Relaxed structures from a DFT study of the reaction Si2H6(g) → SiH3* + SiH3* (dissociative adsorption; SiH3 goes to the Si atom and SiH3 to the Ge atom) at the two atoms of one dimer (bare Si and bare Ge) on otherwise H-covered Si0.75Ge0.25(001)-2×1, strained to the lattice of Si (−1.0%)

They can include metastable forms and reference structures, such as a clean host or a free molecule. Learned potentials proposed many of the starting structures, and made any amorphous part.

A slab (Ge28H52Si86), relaxed in r2SCAN+rVV10 with the first 64 atoms held:
166
Lattice="15.3748 0 0 0 15.3748 0 0 0 27.5" pbc="T T F"
H 1.922 0.796 6.033
H 5.766 0.796 6.033
H 9.609 0.796 6.033
H 13.453 0.758 6
H 1.922 3.047 6.033
H 5.766 3.047 6.033
H 9.609 3.047 6.033
H 13.453 3.085 6
H 1.922 4.64 6.033
H 5.766 4.64 6.033
H 9.609 4.602 6
H 13.453 4.602 6
H 1.922 6.891 6.033
H 5.766 6.891 6.033
H 9.609 6.929 6
H 13.453 6.929 6
H 1.922 8.446 6
H 5.766 8.483 6.033
H 9.609 8.483 6.033
H 13.453 8.483 6.033
H 5.766 10.735 6.033
H 9.609 10.735 6.033
H 13.453 10.735 6.033
H 1.922 10.773 6
H 1.922 12.327 6.033
H 5.766 12.327 6.033
H 9.609 12.327 6.033
H 13.453 12.327 6.033
H 1.922 14.579 6.033
H 5.766 14.579 6.033
H 9.609 14.579 6.033
H 13.453 14.579 6.033
Si 1.922 1.922 7.009
Si 5.766 1.922 7.009
Si 9.609 1.922 7.009
Ge 13.453 1.922 7.009
Si 1.922 5.766 7.009
Si 5.766 5.766 7.009
Ge 9.609 5.766 7.009
Ge 13.453 5.766 7.009
Ge 1.922 9.609 7.009
Si 5.766 9.609 7.009
Si 9.609 9.609 7.009
Si 13.453 9.609 7.009
Si 1.922 13.453 7.009
Si 5.766 13.453 7.009
Si 9.609 13.453 7.009
Si 13.453 13.453 7.009
Si 0 1.922 8.391
Ge 3.844 1.922 8.391
Si 7.687 1.922 8.391
Si 11.531 1.922 8.391
Ge 0 5.766 8.391
Si 3.844 5.766 8.391
Si 7.687 5.766 8.391
Si 11.531 5.766 8.391
Si 0 9.609 8.391
Si 3.844 9.609 8.391
Si 7.687 9.609 8.391
Si 11.531 9.609 8.391
Ge 0 13.453 8.391
Ge 3.844 13.453 8.391
Si 7.687 13.453 8.391
Si 11.531 13.453 8.391
Si 7.632 3.847 9.741
Si 11.571 3.845 9.741
Si 7.683 11.53 9.74
Si 11.551 11.533 9.737
Si 7.659 0 9.76
Si 15.348 0.024 9.775
Si 15.34 3.819 9.777
Si 3.856 3.869 9.771
Si 0.003 7.713 9.765
Si 3.863 7.688 9.752
Ge 7.658 7.685 9.795
Ge 11.552 7.687 9.779
Si 3.855 11.508 9.763
Si 15.368 11.504 9.766
Ge 3.876 15.371 9.844
Ge 11.563 15.373 9.792
Si 9.618 11.539 11.037
Si 1.884 0.003 11.105
Si 9.578 0 11.083
Si 1.911 3.843 11.062
Ge 9.597 3.856 11.068
Si 1.933 7.688 11.063
Si 9.614 7.694 11.125
Si 1.926 11.519 11.066
Si 13.486 0.005 11.234
Si 5.755 3.846 11.182
Si 13.441 3.814 11.199
Si 5.727 7.685 11.206
Ge 13.455 11.527 11.221
Ge 5.775 11.554 11.21
Si 5.812 15.353 11.249
Ge 13.499 7.713 11.251
Si 1.905 1.934 12.397
Si 9.609 1.908 12.41
Si 1.9 5.761 12.388
Si 9.654 5.788 12.449
Si 1.921 9.602 12.397
Si 9.677 9.639 12.388
Si 1.922 13.44 12.395
Si 9.6 13.446 12.375
Ge 5.74 1.934 12.644
Si 13.418 1.917 12.615
Ge 5.722 5.763 12.642
Si 13.494 13.475 12.627
Ge 13.434 5.726 12.675
Ge 5.767 9.581 12.67
Si 13.442 9.625 12.698
Si 5.789 13.468 12.673
Ge 0.063 1.93 13.918
Si 3.689 1.946 13.901
Si 11.424 1.923 13.885
Si 0.116 5.761 13.907
Si 3.68 5.752 13.916
Si 11.432 9.543 13.944
Si 0.108 9.611 13.895
Si 3.708 9.578 13.919
Si 7.857 9.651 13.874
Si 0.116 13.436 13.897
Si 7.821 13.434 13.904
Si 3.744 13.455 13.876
Ge 11.453 13.454 13.891
Ge 7.801 1.903 13.962
Ge 7.791 5.782 13.977
Si 11.414 5.84 13.975
Si 8.751 7.756 14.894
Si 10.835 0.02 15.137
Si 3.093 3.841 15.144
Si 10.93 3.856 15.128
Si 0.681 7.689 15.123
Si 3.079 7.671 15.129
Si 0.688 11.522 15.133
Si 8.458 11.532 15.128
Si 10.861 11.493 15.123
Si 0.683 15.343 15.139
Ge 3.122 -0.001 15.155
Si 0.699 3.869 15.161
Ge 3.131 11.531 15.159
Si 8.436 15.321 15.164
Ge 8.5 3.836 15.258
Ge 11.11 7.707 15.549
H 5.972 9.013 16.345
H 11.394 0.018 16.521
H 3.641 3.82 16.532
H 11.501 3.801 16.507
H 0.14 7.689 16.514
H 3.605 7.668 16.529
H 0.138 11.524 16.52
H 7.888 11.5 16.511
H 11.38 11.532 16.523
H 0.138 15.331 16.528
H 0.154 3.878 16.551
H 5.56 5.401 16.641
H 8.095 7.84 16.581
H 3.7 11.545 16.588
H 7.9 15.294 16.557
H 3.694 15.371 16.58
H 7.953 3.84 16.695
Si 6.768 8.205 17.298
Si 5.842 6.145 17.889
H 7.243 9.042 18.426
H 6.834 5.414 18.714
H 4.597 6.357 18.667

A slab (Ge28H52Si86), relaxed in r2SCAN+rVV10 with the first 64 atoms held:
166
Lattice="15.3748 0 0 0 15.3748 0 0 0 27.5" pbc="T T F"
H 1.922 0.796 6.033
H 5.766 0.796 6.033
H 9.609 0.796 6.033
H 13.453 0.758 6
H 1.922 3.047 6.033
H 5.766 3.047 6.033
H 9.609 3.047 6.033
H 13.453 3.085 6
H 1.922 4.64 6.033
H 5.766 4.64 6.033
H 9.609 4.602 6
H 13.453 4.602 6
H 1.922 6.891 6.033
H 5.766 6.891 6.033
H 9.609 6.929 6
H 13.453 6.929 6
H 1.922 8.446 6
H 5.766 8.483 6.033
H 9.609 8.483 6.033
H 13.453 8.483 6.033
H 5.766 10.735 6.033
H 9.609 10.735 6.033
H 13.453 10.735 6.033
H 1.922 10.773 6
H 1.922 12.327 6.033
H 5.766 12.327 6.033
H 9.609 12.327 6.033
H 13.453 12.327 6.033
H 1.922 14.579 6.033
H 5.766 14.579 6.033
H 9.609 14.579 6.033
H 13.453 14.579 6.033
Si 1.922 1.922 7.009
Si 5.766 1.922 7.009
Si 9.609 1.922 7.009
Ge 13.453 1.922 7.009
Si 1.922 5.766 7.009
Si 5.766 5.766 7.009
Ge 9.609 5.766 7.009
Ge 13.453 5.766 7.009
Ge 1.922 9.609 7.009
Si 5.766 9.609 7.009
Si 9.609 9.609 7.009
Si 13.453 9.609 7.009
Si 1.922 13.453 7.009
Si 5.766 13.453 7.009
Si 9.609 13.453 7.009
Si 13.453 13.453 7.009
Si 0 1.922 8.391
Ge 3.844 1.922 8.391
Si 7.687 1.922 8.391
Si 11.531 1.922 8.391
Ge 0 5.766 8.391
Si 3.844 5.766 8.391
Si 7.687 5.766 8.391
Si 11.531 5.766 8.391
Si 0 9.609 8.391
Si 3.844 9.609 8.391
Si 7.687 9.609 8.391
Si 11.531 9.609 8.391
Ge 0 13.453 8.391
Ge 3.844 13.453 8.391
Si 7.687 13.453 8.391
Si 11.531 13.453 8.391
Si 7.634 3.846 9.739
Si 11.578 3.843 9.739
Si 7.682 11.53 9.739
Si 11.548 11.532 9.741
Si 7.66 0 9.76
Ge 11.564 -0.001 9.793
Si 15.348 0.025 9.777
Si 15.34 3.819 9.778
Si 3.855 3.868 9.769
Si 0.001 7.713 9.765
Si 3.862 7.69 9.751
Ge 7.66 7.685 9.793
Ge 11.552 7.688 9.781
Si 3.852 11.508 9.762
Si 15.365 11.504 9.767
Ge 3.875 15.371 9.844
Si 9.614 11.531 11.043
Si 1.884 0.006 11.107
Si 1.911 3.844 11.062
Ge 9.604 3.847 11.059
Si 1.931 7.691 11.061
Si 9.614 7.693 11.126
Si 1.924 11.522 11.065
Si 9.579 15.372 11.085
Si 13.487 0.008 11.239
Si 5.755 3.843 11.175
Si 13.443 3.816 11.204
Si 5.727 7.688 11.201
Ge 13.453 11.525 11.225
Ge 5.773 11.556 11.207
Si 5.812 15.353 11.248
Ge 13.498 7.712 11.256
Si 1.908 1.938 12.401
Si 9.611 1.906 12.411
Si 1.9 5.765 12.384
Si 9.662 5.777 12.434
Si 1.917 9.605 12.396
Si 9.664 9.632 12.402
Si 1.921 13.443 12.395
Si 9.599 13.441 12.377
Ge 5.74 1.934 12.641
Si 13.421 1.921 12.623
Ge 5.72 5.762 12.625
Si 13.493 13.475 12.63
Ge 13.437 5.726 12.684
Ge 5.761 9.585 12.665
Si 13.437 9.623 12.706
Si 5.788 13.468 12.672
Ge 0.069 1.939 13.927
Si 11.422 1.924 13.891
Si 3.694 1.952 13.903
Si 0.125 5.765 13.915
Si 3.684 5.761 13.901
Ge 7.795 5.767 13.939
Si 0.108 9.611 13.9
Si 3.705 9.582 13.915
Si 7.837 9.65 13.89
Si 0.116 13.439 13.898
Si 7.818 13.432 13.904
Si 3.743 13.457 13.875
Ge 11.451 13.452 13.894
Ge 7.799 1.903 13.96
Si 11.408 5.837 13.978
Si 11.423 9.54 13.952
Si 8.72 7.736 14.883
Si 10.832 0.018 15.139
Si 3.119 3.855 15.144
Si 10.917 3.856 15.134
Si 0.699 7.693 15.13
Si 3.101 7.674 15.131
Si 0.688 11.525 15.133
Si 8.45 11.534 15.138
Si 10.854 11.492 15.13
Si 0.686 15.346 15.141
Ge 3.126 0.002 15.155
Si 0.721 3.876 15.171
Ge 3.131 11.534 15.158
Si 8.432 15.319 15.162
Ge 8.485 3.841 15.255
Ge 11.077 7.702 15.547
H 7.647 7.782 16.352
H 11.388 0.015 16.524
H 11.488 3.805 16.514
H 3.696 3.86 16.521
H 0.155 7.692 16.52
H 3.656 7.664 16.519
H 0.14 11.528 16.521
H 7.88 11.516 16.52
H 11.373 11.53 16.53
H 0.143 15.331 16.531
H 0.18 3.888 16.562
H 3.699 11.549 16.586
H 7.896 15.293 16.555
H 3.699 15.369 16.58
H 7.913 3.868 16.683
Si 8.043 7.73 17.846
H 8.854 6.505 18.013
H 8.836 8.953 18.098
H 5.243 6.441 18.511
H 5.191 8.873 18.592
Si 5.97 7.66 18.937
H 6.213 7.616 20.4

A slab (Ge28H52Si86), relaxed in r2SCAN+rVV10 with the first 64 atoms held:
166
Lattice="15.3748 0 0 0 15.3748 0 0 0 27.5" pbc="T T F"
H 1.922 0.796 6.033
H 5.766 0.796 6.033
H 9.609 0.796 6.033
H 13.453 0.758 6
H 1.922 3.047 6.033
H 5.766 3.047 6.033
H 9.609 3.047 6.033
H 13.453 3.085 6
H 1.922 4.64 6.033
H 5.766 4.64 6.033
H 9.609 4.602 6
H 13.453 4.602 6
H 1.922 6.891 6.033
H 5.766 6.891 6.033
H 9.609 6.929 6
H 13.453 6.929 6
H 1.922 8.446 6
H 5.766 8.483 6.033
H 9.609 8.483 6.033
H 13.453 8.483 6.033
H 5.766 10.735 6.033
H 9.609 10.735 6.033
H 13.453 10.735 6.033
H 1.922 10.773 6
H 1.922 12.327 6.033
H 5.766 12.327 6.033
H 9.609 12.327 6.033
H 13.453 12.327 6.033
H 1.922 14.579 6.033
H 5.766 14.579 6.033
H 9.609 14.579 6.033
H 13.453 14.579 6.033
Si 1.922 1.922 7.009
Si 5.766 1.922 7.009
Si 9.609 1.922 7.009
Ge 13.453 1.922 7.009
Si 1.922 5.766 7.009
Si 5.766 5.766 7.009
Ge 9.609 5.766 7.009
Ge 13.453 5.766 7.009
Ge 1.922 9.609 7.009
Si 5.766 9.609 7.009
Si 9.609 9.609 7.009
Si 13.453 9.609 7.009
Si 1.922 13.453 7.009
Si 5.766 13.453 7.009
Si 9.609 13.453 7.009
Si 13.453 13.453 7.009
Si 0 1.922 8.391
Ge 3.844 1.922 8.391
Si 7.687 1.922 8.391
Si 11.531 1.922 8.391
Ge 0 5.766 8.391
Si 3.844 5.766 8.391
Si 7.687 5.766 8.391
Si 11.531 5.766 8.391
Si 0 9.609 8.391
Si 3.844 9.609 8.391
Si 7.687 9.609 8.391
Si 11.531 9.609 8.391
Ge 0 13.453 8.391
Ge 3.844 13.453 8.391
Si 7.687 13.453 8.391
Si 11.531 13.453 8.391
Si 7.634 3.847 9.739
Si 11.577 3.844 9.74
Si 7.682 11.53 9.74
Si 11.548 11.531 9.741
Si 7.659 0 9.758
Ge 11.566 -0.001 9.791
Si 15.349 0.025 9.776
Si 15.341 3.819 9.777
Si 3.856 3.868 9.77
Si 0.001 7.713 9.765
Si 3.863 7.689 9.752
Ge 7.66 7.685 9.795
Ge 11.551 7.689 9.782
Si 3.852 11.508 9.762
Si 15.366 11.504 9.766
Ge 3.874 15.372 9.843
Si 9.613 11.53 11.043
Si 1.884 0.006 11.107
Si 1.912 3.845 11.062
Ge 9.603 3.85 11.061
Si 1.931 7.691 11.061
Si 9.613 7.694 11.13
Si 1.924 11.521 11.066
Si 9.58 15.372 11.078
Si 13.488 0.006 11.238
Si 5.755 3.844 11.177
Si 13.445 3.815 11.202
Si 5.728 7.688 11.204
Ge 13.453 11.525 11.224
Ge 5.773 11.555 11.207
Si 5.81 15.354 11.245
Ge 13.497 7.712 11.256
Si 1.908 1.938 12.4
Si 9.609 1.903 12.405
Si 1.901 5.766 12.385
Si 9.662 5.779 12.441
Si 1.917 9.605 12.397
Si 9.66 9.633 12.408
Si 1.921 13.443 12.394
Si 9.601 13.444 12.37
Ge 5.739 1.934 12.639
Si 13.424 1.919 12.619
Ge 5.721 5.762 12.631
Si 13.494 13.474 12.629
Ge 13.441 5.724 12.682
Ge 5.761 9.585 12.67
Si 13.439 9.625 12.706
Si 5.785 13.469 12.667
Ge 0.07 1.938 13.926
Si 11.422 1.918 13.881
Si 3.694 1.951 13.903
Si 0.127 5.765 13.916
Si 3.683 5.762 13.904
Si 0.109 9.61 13.901
Si 3.703 9.581 13.917
Si 7.834 9.652 13.902
Si 0.116 13.439 13.898
Si 7.818 13.438 13.891
Si 3.743 13.457 13.874
Ge 11.451 13.452 13.892
Ge 7.799 1.9 13.955
Ge 7.795 5.76 13.951
Si 11.415 5.829 13.978
Si 11.425 9.547 13.953
Si 8.707 7.735 14.903
Si 10.831 0.018 15.135
Si 10.923 3.844 15.129
Si 3.118 3.854 15.144
Si 0.699 7.693 15.132
Si 3.103 7.674 15.138
Si 0.689 11.526 15.133
Si 8.444 11.548 15.132
Si 10.848 11.497 15.131
Si 0.686 15.346 15.14
Ge 3.126 0.002 15.154
Si 0.721 3.875 15.17
Ge 3.132 11.534 15.158
Si 8.432 15.318 15.158
Ge 8.489 3.829 15.258
Ge 11.077 7.7 15.528
H 7.801 7.651 16.434
H 11.389 0.018 16.52
H 11.508 3.775 16.501
H 3.695 3.857 16.521
H 0.151 7.691 16.52
H 3.659 7.664 16.525
H 0.139 11.529 16.521
H 11.365 11.537 16.533
H 7.868 11.56 16.51
H 0.143 15.331 16.53
H 7.893 15.289 16.55
H 0.178 3.886 16.561
H 3.699 11.55 16.585
H 3.699 15.369 16.579
H 7.916 3.845 16.685
H 8.984 9.473 17.548
H 9.966 5.433 17.739
Si 8.357 8.161 17.805
H 7.064 8.363 18.517
Si 9.733 6.507 18.729
H 11.005 7.113 19.181
H 9.011 5.942 19.901
